Relaxed crystal structures

CuPd2F6 (P21/c), relaxed in r2SCAN:
{"group": "P2_1/n", "cell": {"a": 4.836, "b": 14.674, "c": 3.342, "beta": 92.88}, "sites": [["Cu", "2a", 0, 0, 0], ["Pd", "4e", 0.4859, 0.162, 0.5469], ["F", "4e", 0.2777, 0.0941, 0.0306], ["F", "4e", 0.8075, 0.0614, 0.5702], ["F", "4e", 0.1802, 0.2679, 0.5583]]}

CuPd2F6 (Pbca), relaxed in r2SCAN:
{"group": "Pbca", "cell": {"a": 5.282, "b": 5.119, "c": 15.811}, "sites": [["Cu", "4a", 0, 0, 0], ["Pd", "8c", 0.5001, 0.0019, 0.1622], ["F", "8c", 0.6402, 0.8038, 0.0501], ["F", "8c", 0.1378, 0.8695, 0.1071], ["F", "8c", 0.6562, 0.6563, 0.2221]]}

CuPd2F6 (Pbcn), relaxed in r2SCAN:
{"group": "Pbcn", "cell": {"a": 14.22, "b": 5.817, "c": 5.617}, "sites": [["Cu", "4c", 0, 0.1382, 0.25], ["Pd", "8d", 0.1611, 0.3506, 0.7164], ["F", "8d", 0.0788, 0.3721, 0.3844], ["F", "8d", 0.077, 0.094, 0.8887], ["F", "8d", 0.258, 0.1196, 0.5446]]}

CuPd2F6 (P21/c), relaxed in r2SCAN+rVV10:
{"group": "P2_1/n", "cell": {"a": 4.844, "b": 14.396, "c": 3.328, "beta": 92.58}, "sites": [["Cu", "2a", 0, 0, 0], ["Pd", "4e", 0.4871, 0.1618, 0.5476], ["F", "4e", 0.3033, 0.0857, 0.0344], ["F", "4e", 0.8319, 0.0693, 0.5695], ["F", "4e", 0.158, 0.2605, 0.5569]]}

CuPd2F6 (Pbca), relaxed in r2SCAN+rVV10:
{"group": "Pbca", "cell": {"a": 5.247, "b": 5.091, "c": 15.768}, "sites": [["Cu", "4a", 0, 0, 0], ["Pd", "8c", 0.5007, 0.0024, 0.162], ["F", "8c", 0.6408, 0.8062, 0.0494], ["F", "8c", 0.137, 0.8714, 0.1075], ["F", "8c", 0.6548, 0.6552, 0.2219]]}

CuPd2F6 (P21/c), relaxed in r2SCAN:
{"group": "P2_1/c", "cell": {"a": 8.115, "b": 4.846, "c": 6.017, "beta": 91.08}, "sites": [["Cu", "2a", 0, 0, 0], ["Pd", "4e", 0.3234, 0.0037, 0.346], ["F", "4e", 0.0926, 0.2795, 0.8252], ["F", "4e", 0.2166, 0.8254, 0.0422], ["F", "4e", 0.4342, 0.3116, 0.1428]]}

CuPd2F6 (P21/c), relaxed in r2SCAN:
{"group": "P2_1/c", "cell": {"a": 32.724, "b": 4.733, "c": 6.113, "beta": 92.21}, "sites": [["Cu", "4e", 0.0376, -0.001, 0.1886], ["Cu", "4e", 0.1126, 0.001, 0.5677], ["Pd", "4e", 0.1938, 0.0006, 0.914], ["Pd", "4e", 0.2815, -0.0013, 0.2242], ["Pd", "4e", 0.3689, 0.0001, 0.5343], ["Pd", "4e", 0.4563, -0.0001, 0.8447], ["F", "4e", 0.0619, 0.3004, 0.0296], ["F", "4e", 0.013, 0.6962, 0.3446], ["F", "4e", 0.1372, 0.2755, 0.3921], ["F", "4e", 0.0883, 0.7001, 0.7242], ["F", "4e", 0.222, 0.2967, 0.7019], ["F", "4e", 0.1653, 0.6858, 0.117], ["F", "4e", 0.31, 0.2849, 0.0048], ["F", "4e", 0.2528, 0.7138, 0.4427], ["F", "4e", 0.3976, 0.283, 0.3137], ["F", "4e", 0.3404, 0.7158, 0.7541], ["F", "4e", 0.485, 0.2821, 0.6237], ["F", "4e", 0.4277, 0.7175, 0.0655]]}

CuPd2F6 (P-1), relaxed in r2SCAN:
{"group": "P-1", "cell": {"a": 6.92, "b": 10.902, "c": 3.341, "alpha": 92.6, "beta": 86.08, "gamma": 109.59}, "sites": [["Cu", "1a", 0, 0, 0], ["Cu", "1f", 0.5, 0, 0.5], ["Pd", "2i", 0.1622, 0.3243, 0.4864], ["Pd", "2i", 0.6655, 0.3299, -0.0279], ["F", "2i", 0.2073, 0.0027, 0.5809], ["F", "2i", 0.0795, 0.1857, -0.0186], ["F", "2i", 0.5796, 0.1228, -0.0758], ["F", "2i", 0.4612, 0.3148, 0.4967], ["F", "2i", 0.8702, 0.3443, 0.4488], ["F", "2i", 0.2492, 0.4607, -0.0064]]}

CuPd2F6 (Pbca), relaxed in r2SCAN:
{"group": "Pbca", "cell": {"a": 5.069, "b": 5.591, "c": 15.915}, "sites": [["Cu", "4a", 0, 0, 0], ["Pd", "8c", 0.0029, 0.3347, 0.1659], ["F", "8c", 0.3069, 0.8604, 0.045], ["F", "8c", 0.844, 0.0078, 0.112], ["F", "8c", 0.351, 0.1706, 0.2167]]}

CuPd2F6 (Pbca), relaxed in r2SCAN:
{"group": "Pbca", "cell": {"a": 5.254, "b": 5.425, "c": 15.191}, "sites": [["Cu", "4a", 0, 0, 0], ["Pd", "8c", 0.5071, 0.0424, 0.1617], ["F", "8c", 0.69, 0.8831, 0.0474], ["F", "8c", 0.16, 0.8848, 0.1073], ["F", "8c", 0.652, 0.705, 0.2189]]}

CuPd2F6 (P21/c), relaxed in r2SCAN:
{"group": "P2_1/c", "cell": {"a": 9.746, "b": 4.853, "c": 11.254, "beta": 117.53}, "sites": [["Cu", "4e", 0.0815, 0.0107, 0.1652], ["Pd", "4e", 0.2356, 0.0121, 0.4929], ["Pd", "4e", 0.4099, -0.003, 0.8296], ["F", "4e", 0.9167, 0.192, 0.0164], ["F", "4e", 0.0547, 0.2354, 0.3324], ["F", "4e", 0.2517, 0.8345, 0.3191], ["F", "4e", 0.2216, 0.2112, 0.6638], ["F", "4e", 0.4287, 0.8097, 0.6617], ["F", "4e", 0.3971, 0.186, -0.0005]]}

CuF2 (Pbca), relaxed in r2SCAN:
{"group": "Pbca", "cell": {"a": 5.072, "b": 5.552, "c": 4.673}, "sites": [["Cu", "4a", 0, 0, 0], ["F", "8c", 0.6886, 0.881, 0.1767]]}

CuPd2F6 (P21/c), relaxed in r2SCAN:
{"group": "P2_1/c", "cell": {"a": 39.159, "b": 4.495, "c": 5.329, "beta": 91.31}, "sites": [["Cu", "4e", 0.0368, 0.0006, 0.3475], ["Cu", "4e", 0.1098, 0.5052, 0.5382], ["Pd", "4e", 0.1894, 0.5024, 0.9445], ["Pd", "4e", 0.2786, 0, 0.9614], ["Pd", "4e", 0.3677, 0, 0.4757], ["Pd", "4e", 0.4566, 0.5002, 0.4876], ["F", "4e", 0.0186, 0.1973, 0.6341], ["F", "4e", 0.0547, 0.6969, 0.5603], ["F", "4e", 0.0925, 0.1938, 0.3287], ["F", "4e", 0.1275, 0.6909, 0.2509], ["F", "4e", 0.1684, 0.1652, 0.1295], ["F", "4e", 0.2105, 0.6637, 0.2581], ["F", "4e", 0.2578, 0.1642, 0.268], ["F", "4e", 0.2993, 0.6644, 0.1547], ["F", "4e", 0.3469, 0.1643, 0.1621], ["F", "4e", 0.3884, 0.6642, 0.2894], ["F", "4e", 0.436, 0.1629, 0.2954], ["F", "4e", 0.4769, 0.6617, 0.1785]]}
